Relaxed structures from a DFT study of As on Si's site next to a vacancy of Si in Si (Fd-3m)

They can include metastable forms and reference structures, such as a clean host or a free molecule. Learned potentials proposed many of the starting structures, and made any amorphous part.

A periodic cell (AsSi214, net moment 1 μB), relaxed in HSE06:
215
Lattice="16.3327 0 0 0 0 16.3327 0 -16.3327 0" pbc="T T T"
Si 0.683 -15.668 0.664
Si 6.122 -15.657 0.688
Si 11.568 -15.65 0.672
Si 3.402 -12.934 0.7
Si 8.846 -12.927 0.681
Si 14.292 -12.927 0.669
Si 0.683 -10.193 0.67
Si 6.126 -10.201 0.695
Si 11.571 -10.202 0.676
Si 3.405 -7.481 0.686
Si 8.853 -7.477 0.688
Si 14.299 -7.467 0.661
Si 0.687 -4.759 0.671
Si 6.127 -4.762 0.689
Si 11.598 -4.753 0.654
Si 3.403 -2.047 0.679
Si 8.851 -2.04 0.687
Si 14.299 -2.045 0.663
Si 10.204 -14.292 2.039
Si 15.651 -14.298 2.02
Si 2.04 -11.551 2.043
Si 7.483 -11.57 2.048
Si 12.929 -11.566 2.034
Si 10.208 -8.846 2.043
Si 15.654 -8.829 2.032
Si 2.04 -6.117 2.044
Si 12.934 -6.118 2.034
Si 4.759 -3.404 2.05
Si 10.207 -3.406 2.043
Si 15.653 -3.403 2.035
Si 2.039 -0.688 2.041
Si 12.926 -0.686 2.025
Si 4.759 -14.304 2.059
Si 4.762 -8.836 2.057
Si 7.483 -6.121 2.056
Si 7.477 -0.688 2.054
Si 3.394 -15.67 3.42
Si 8.837 -15.65 3.403
Si 14.28 -15.647 3.383
Si 0.674 -12.929 3.383
Si 6.117 -12.93 3.41
Si 11.561 -12.923 3.397
Si 3.396 -10.191 3.419
Si 8.84 -10.202 3.407
Si 14.286 -10.194 3.388
Si 0.677 -7.471 3.409
Si 6.115 -7.469 3.426
Si 11.562 -7.475 3.398
Si 3.393 -4.758 3.416
Si 8.818 -4.753 3.434
Si 14.291 -4.758 3.402
Si 0.675 -2.043 3.405
Si 6.107 -2.046 3.426
Si 11.562 -2.038 3.398
Si 15.644 -11.568 4.74
Si 15.639 -0.669 4.746
Si 2.034 -14.283 4.754
Si 7.474 -14.294 4.771
Si 12.918 -14.291 4.753
Si 4.757 -11.563 4.769
Si 10.199 -11.566 4.765
Si 2.032 -8.824 4.785
Si 7.479 -8.84 4.772
Si 12.921 -8.84 4.756
Si 4.743 -6.111 4.797
Si 10.199 -6.118 4.77
Si 15.649 -6.112 4.777
Si 2.028 -3.402 4.78
Si 7.419 -3.41 4.829
Si 12.923 -3.398 4.758
Si 4.739 -0.703 4.803
Si 10.19 -0.686 4.762
Si 6.113 -15.66 6.134
Si 0.649 -15.623 6.105
Si 11.548 -15.647 6.116
Si 3.397 -12.932 6.124
Si 8.834 -12.927 6.127
Si 14.271 -12.913 6.106
Si 0.673 -10.221 6.109
Si 6.115 -10.199 6.132
Si 11.553 -10.194 6.122
Si 8.825 -7.467 6.134
Si 14.285 -7.487 6.12
Si 11.567 -4.758 6.126
Si 8.827 -2.045 6.135
Si 14.274 -2.018 6.109
Si 3.383 -7.456 6.168
Si 0.671 -4.749 6.157
Si 6.004 -4.741 6.244
Si 3.356 -2.054 6.186
Si 4.75 -14.298 7.489
Si 10.185 -14.298 7.487
Si 15.633 -14.262 7.468
Si 2.037 -11.569 7.481
Si 7.476 -11.563 7.491
Si 12.905 -11.568 7.479
Si 15.628 -8.883 7.463
Si 4.751 -8.839 7.497
Si 10.197 -8.829 7.489
Si 7.452 -6.111 7.507
Si 12.942 -6.112 7.484
Si 10.2 -3.403 7.489
Si 15.644 -3.343 7.479
Si 7.454 -0.702 7.499
Si 12.911 -0.669 7.475
Si 1.976 -0.649 7.48
Si 2.004 -6.108 7.56
Si 4.554 -3.427 7.701
Si 3.378 -15.657 8.849
Si 14.27 -15.623 8.817
Si 0.673 -12.924 8.841
Si 6.12 -12.936 8.849
Si 11.547 -12.929 8.843
Si 3.4 -10.217 8.849
Si 14.274 -10.221 8.841
Si 0.654 -7.545 8.822
Si 11.574 -7.471 8.845
Si 14.321 -4.749 8.839
Si 11.569 -2.043 8.843
Si 8.829 -15.668 8.851
Si 8.835 -10.193 8.851
Si 6.094 -7.47 8.865
Si 8.835 -4.759 8.855
As 0.775 -2.116 8.943
Si 6.079 -2.057 8.875
Si 3.088 -4.778 9.21
Si 15.644 -0.649 10.144
Si 2.038 -14.279 10.206
Si 7.489 -14.288 10.212
Si 12.918 -14.283 10.203
Si 4.767 -11.572 10.211
Si 10.208 -11.551 10.208
Si 15.646 -11.569 10.205
Si 2.043 -8.86 10.211
Si 7.472 -8.833 10.219
Si 12.95 -8.824 10.2
Si 10.208 -6.117 10.209
Si 15.724 -6.108 10.172
Si 7.469 -3.407 10.221
Si 12.945 -3.402 10.196
Si 4.749 -0.671 10.221
Si 10.205 -0.688 10.207
Si 4.717 -6.136 10.258
Si 1.042 -4.778 11.256
Si 0.681 -15.657 11.546
Si 14.351 -2.054 11.524
Si 11.584 -15.67 11.562
Si 6.123 -15.642 11.577
Si 3.404 -12.928 11.572
Si 8.865 -12.934 11.57
Si 14.288 -12.932 11.565
Si 0.681 -10.217 11.568
Si 6.143 -10.229 11.576
Si 11.584 -10.19 11.564
Si 3.438 -7.56 11.606
Si 8.851 -7.481 11.573
Si 14.332 -7.456 11.551
Si 6.119 -4.778 11.584
Si 11.58 -4.758 11.562
Si 3.437 -2.029 11.605
Si 8.843 -2.047 11.571
Si 15.865 -3.428 12.722
Si 4.769 -14.281 12.937
Si 10.224 -14.304 12.927
Si 15.654 -14.298 12.918
Si 2.042 -11.572 12.935
Si 7.507 -11.579 12.937
Si 12.934 -11.563 12.925
Si 10.222 -8.836 12.93
Si 15.662 -8.839 12.919
Si 2.09 -6.135 12.885
Si 7.491 -6.128 12.94
Si 12.962 -6.111 12.911
Si 4.774 -3.407 12.942
Si 10.214 -3.404 12.927
Si 2.053 -0.671 12.917
Si 7.484 -0.681 12.93
Si 12.968 -0.703 12.907
Si 4.793 -8.897 12.961
Si 14.409 -4.741 14.172
Si 0.707 -2.057 14.248
Si 8.852 -15.657 14.29
Si 14.298 -15.66 14.281
Si 3.409 -15.642 14.291
Si 0.68 -12.936 14.288
Si 6.134 -12.928 14.302
Si 11.574 -12.93 14.286
Si 3.407 -10.229 14.311
Si 8.859 -10.201 14.294
Si 14.296 -10.199 14.283
Si 0.697 -7.47 14.262
Si 6.134 -7.494 14.302
Si 11.59 -7.469 14.283
Si 3.416 -4.778 14.287
Si 8.854 -4.762 14.295
Si 6.133 -2.04 14.301
Si 11.591 -2.046 14.275
Si 12.935 -14.294 15.642
Si 15.655 -11.563 15.644
Si 2.051 -8.833 15.64
Si 12.936 -8.84 15.647
Si 15.671 -6.111 15.62
Si 2.053 -3.407 15.637
Si 12.994 -3.41 15.588
Si 10.219 -0.688 15.645
Si 15.664 -0.702 15.622
Si 2.044 -14.288 15.657
Si 7.49 -14.299 15.658
Si 4.769 -11.579 15.675
Si 10.213 -11.57 15.651
Si 7.496 -8.847 15.664
Si 4.772 -6.128 15.659
Si 10.22 -6.121 15.651
Si 7.493 -3.403 15.661
Si 4.762 -0.681 15.652
